Relaxed structures from a DFT study of chain-C6 adsorbed on Ru(0001)

They can include metastable forms and reference structures, such as a clean host or a free molecule. Learned potentials proposed many of the starting structures, and made any amorphous part.

A slab (C6Ru64), relaxed in rev-vdW-DF2 with the first 32 atoms held:
70
Lattice="10.8425 0 0 -5.4212 9.3898 0 0 0 22.5" pbc="T T F"
Ru 0 1.565 6
Ru 2.711 1.565 6
Ru 5.421 1.565 6
Ru 8.132 1.565 6
Ru -1.355 3.912 6
Ru 1.355 3.912 6
Ru 4.066 3.912 6
Ru 6.777 3.912 6
Ru -2.711 6.26 6
Ru 0 6.26 6
Ru 2.711 6.26 6
Ru 5.421 6.26 6
Ru -4.066 8.607 6
Ru -1.355 8.607 6
Ru 1.355 8.607 6
Ru 4.066 8.607 6
Ru 1.355 0.783 8.138
Ru 4.066 0.783 8.138
Ru 6.777 0.783 8.138
Ru 9.487 0.783 8.138
Ru 0 3.13 8.138
Ru 2.711 3.13 8.138
Ru 5.421 3.13 8.138
Ru 8.132 3.13 8.138
Ru -1.355 5.477 8.138
Ru 1.355 5.477 8.138
Ru 4.066 5.477 8.138
Ru 6.777 5.477 8.138
Ru -2.711 7.825 8.138
Ru 0 7.825 8.138
Ru 2.711 7.825 8.138
Ru 5.421 7.825 8.138
Ru 1.365 3.902 10.25
Ru -1.352 8.606 10.248
Ru -0.004 1.574 10.28
Ru 2.718 1.563 10.279
Ru 5.416 1.562 10.268
Ru 8.141 1.563 10.268
Ru -1.349 3.897 10.273
Ru 4.064 3.905 10.271
Ru 6.781 3.907 10.273
Ru -2.715 6.263 10.273
Ru 0.009 6.258 10.29
Ru 2.715 6.264 10.27
Ru 5.43 6.259 10.267
Ru -4.052 8.592 10.282
Ru 1.365 8.604 10.272
Ru 4.071 8.603 10.269
Ru 1.312 0.752 12.324
Ru 6.807 0.802 12.324
Ru 9.482 0.771 12.334
Ru 5.396 3.115 12.332
Ru 8.138 3.119 12.333
Ru -1.398 5.447 12.311
Ru 4.101 5.494 12.325
Ru 6.771 5.477 12.333
Ru 2.717 7.827 12.326
Ru 5.416 7.819 12.334
Ru 4.069 0.858 12.416
Ru -0.073 3.079 12.406
Ru 2.781 3.092 12.417
Ru 1.358 5.505 12.363
Ru -2.787 7.784 12.405
Ru 0.026 7.812 12.362
C 1.393 3.803 13.676
C -1.425 8.697 13.679
C 1.037 4.822 14.484
C -0.727 7.878 14.489
C 0.516 5.813 15.139
C -0.128 6.935 15.148

A slab (C6Ru64), relaxed in rev-vdW-DF2 with the first 32 atoms held:
70
Lattice="10.8425 0 0 -5.4212 9.3898 0 0 0 22.5" pbc="T T F"
Ru 0 1.565 6
Ru 2.711 1.565 6
Ru 5.421 1.565 6
Ru 8.132 1.565 6
Ru -1.355 3.912 6
Ru 1.355 3.912 6
Ru 4.066 3.912 6
Ru 6.777 3.912 6
Ru -2.711 6.26 6
Ru 0 6.26 6
Ru 2.711 6.26 6
Ru 5.421 6.26 6
Ru -4.066 8.607 6
Ru -1.355 8.607 6
Ru 1.355 8.607 6
Ru 4.066 8.607 6
Ru 1.355 0.783 8.138
Ru 4.066 0.783 8.138
Ru 6.777 0.783 8.138
Ru 9.487 0.783 8.138
Ru 0 3.13 8.138
Ru 2.711 3.13 8.138
Ru 5.421 3.13 8.138
Ru 8.132 3.13 8.138
Ru -1.355 5.477 8.138
Ru 1.355 5.477 8.138
Ru 4.066 5.477 8.138
Ru 6.777 5.477 8.138
Ru -2.711 7.825 8.138
Ru 0 7.825 8.138
Ru 2.711 7.825 8.138
Ru 5.421 7.825 8.138
Ru 6.776 3.904 10.239
Ru 0.011 6.26 10.239
Ru -0.002 1.56 10.27
Ru 2.726 1.565 10.274
Ru 5.424 1.567 10.278
Ru 8.136 1.55 10.271
Ru -1.349 3.903 10.258
Ru 1.363 3.898 10.258
Ru 4.079 3.901 10.277
Ru -2.709 6.26 10.258
Ru 2.716 6.263 10.283
Ru 5.419 6.262 10.265
Ru -4.063 8.597 10.27
Ru -1.355 8.611 10.26
Ru 1.369 8.598 10.284
Ru 4.08 8.607 10.254
Ru 1.362 0.784 12.326
Ru 4.066 0.793 12.332
Ru 6.778 0.78 12.334
Ru 9.484 0.783 12.325
Ru 0.026 3.07 12.318
Ru 2.724 3.123 12.33
Ru 4.071 5.47 12.331
Ru 5.426 7.814 12.326
Ru -2.742 7.874 12.32
Ru 8.175 3.096 12.367
Ru -1.36 5.469 12.361
Ru 1.352 5.468 12.366
Ru 6.778 5.53 12.37
Ru -0.004 7.821 12.367
Ru 2.716 7.821 12.443
Ru 5.398 3.116 12.456
C 6.716 3.865 13.765
C 1.501 7.124 13.86
C 7.823 4.542 14.127
C 0.378 6.472 14.168
C -1.883 5.175 14.51
C -0.767 5.816 14.486

A slab (C6Ru64), relaxed in rev-vdW-DF2 with the first 32 atoms held:
70
Lattice="10.8425 0 0 -5.4212 9.3898 0 0 0 22.5" pbc="T T F"
Ru 0 1.565 6
Ru 2.711 1.565 6
Ru 5.421 1.565 6
Ru 8.132 1.565 6
Ru -1.355 3.912 6
Ru 1.355 3.912 6
Ru 4.066 3.912 6
Ru 6.777 3.912 6
Ru -2.711 6.26 6
Ru 0 6.26 6
Ru 2.711 6.26 6
Ru 5.421 6.26 6
Ru -4.066 8.607 6
Ru -1.355 8.607 6
Ru 1.355 8.607 6
Ru 4.066 8.607 6
Ru 1.355 0.783 8.138
Ru 4.066 0.783 8.138
Ru 6.777 0.783 8.138
Ru 9.487 0.783 8.138
Ru 0 3.13 8.138
Ru 2.711 3.13 8.138
Ru 5.421 3.13 8.138
Ru 8.132 3.13 8.138
Ru -1.355 5.477 8.138
Ru 1.355 5.477 8.138
Ru 4.066 5.477 8.138
Ru 6.777 5.477 8.138
Ru -2.711 7.825 8.138
Ru 0 7.825 8.138
Ru 2.711 7.825 8.138
Ru 5.421 7.825 8.138
Ru 4.066 3.917 10.248
Ru 5.418 6.258 10.248
Ru 0.017 1.555 10.282
Ru 2.723 1.554 10.273
Ru 5.429 1.559 10.254
Ru 8.146 1.561 10.265
Ru -1.345 3.903 10.265
Ru 1.355 3.907 10.269
Ru 6.785 3.908 10.259
Ru 0.002 6.24 10.274
Ru -2.701 6.257 10.254
Ru 2.716 6.257 10.268
Ru -4.051 8.602 10.273
Ru -1.367 8.614 10.267
Ru 1.373 8.616 10.274
Ru 4.07 8.611 10.269
Ru 1.37 0.774 12.331
Ru 9.502 0.772 12.328
Ru 0.017 3.122 12.328
Ru 2.693 3.135 12.318
Ru 8.18 3.103 12.314
Ru 1.382 5.465 12.322
Ru 4.069 5.476 12.318
Ru 2.735 7.808 12.322
Ru 5.408 7.838 12.319
Ru 6.865 0.758 12.425
Ru 5.415 3.229 12.369
Ru -1.29 5.412 12.425
Ru 6.687 5.434 12.369
Ru 0.05 7.796 12.353
Ru 4.069 0.801 12.462
Ru -2.726 7.814 12.462
C 5.597 1.933 13.76
C -2.94 5.922 13.759
C 5.586 0.657 14.185
C -1.84 6.571 14.184
C -1.343 7.837 14.151
C -0.674 8.977 14.151

A slab (C6Ru64), relaxed in rev-vdW-DF2 with the first 32 atoms held:
70
Lattice="10.8425 0 0 -5.4212 9.3898 0 0 0 22.5" pbc="T T F"
Ru 0 1.565 6
Ru 2.711 1.565 6
Ru 5.421 1.565 6
Ru 8.132 1.565 6
Ru -1.355 3.912 6
Ru 1.355 3.912 6
Ru 4.066 3.912 6
Ru 6.777 3.912 6
Ru -2.711 6.26 6
Ru 0 6.26 6
Ru 2.711 6.26 6
Ru 5.421 6.26 6
Ru -4.066 8.607 6
Ru -1.355 8.607 6
Ru 1.355 8.607 6
Ru 4.066 8.607 6
Ru 1.355 0.783 8.138
Ru 4.066 0.783 8.138
Ru 6.777 0.783 8.138
Ru 9.487 0.783 8.138
Ru 0 3.13 8.138
Ru 2.711 3.13 8.138
Ru 5.421 3.13 8.138
Ru 8.132 3.13 8.138
Ru -1.355 5.477 8.138
Ru 1.355 5.477 8.138
Ru 4.066 5.477 8.138
Ru 6.777 5.477 8.138
Ru -2.711 7.825 8.138
Ru 0 7.825 8.138
Ru 2.711 7.825 8.138
Ru 5.421 7.825 8.138
Ru 5.428 1.564 10.243
Ru 2.722 6.251 10.243
Ru 0.006 1.561 10.271
Ru 2.712 1.558 10.262
Ru 8.139 1.564 10.276
Ru -1.342 3.911 10.271
Ru 1.354 3.908 10.263
Ru 4.077 3.912 10.275
Ru 6.777 3.914 10.263
Ru -2.702 6.258 10.275
Ru 0.008 6.25 10.28
Ru 5.426 6.253 10.266
Ru -4.054 8.611 10.272
Ru -1.353 8.609 10.28
Ru 1.363 8.605 10.273
Ru 4.071 8.609 10.274
Ru 1.355 0.784 12.33
Ru 9.479 0.776 12.326
Ru 0.002 3.121 12.329
Ru 2.676 3.101 12.312
Ru 8.166 3.152 12.323
Ru -1.378 5.456 12.329
Ru 6.768 5.475 12.331
Ru -2.737 7.804 12.328
Ru 5.46 7.842 12.324
Ru 4.016 0.757 12.389
Ru 6.827 0.786 12.369
Ru 5.424 3.207 12.416
Ru 1.309 5.44 12.386
Ru 4.141 5.435 12.418
Ru -0.035 7.799 12.407
Ru 2.737 7.861 12.365
C 5.412 1.742 13.715
C 2.855 6.15 13.707
C 5.249 0.488 14.171
C 1.7 6.658 14.171
C 0.827 7.568 14.619
C 0.172 8.665 14.629
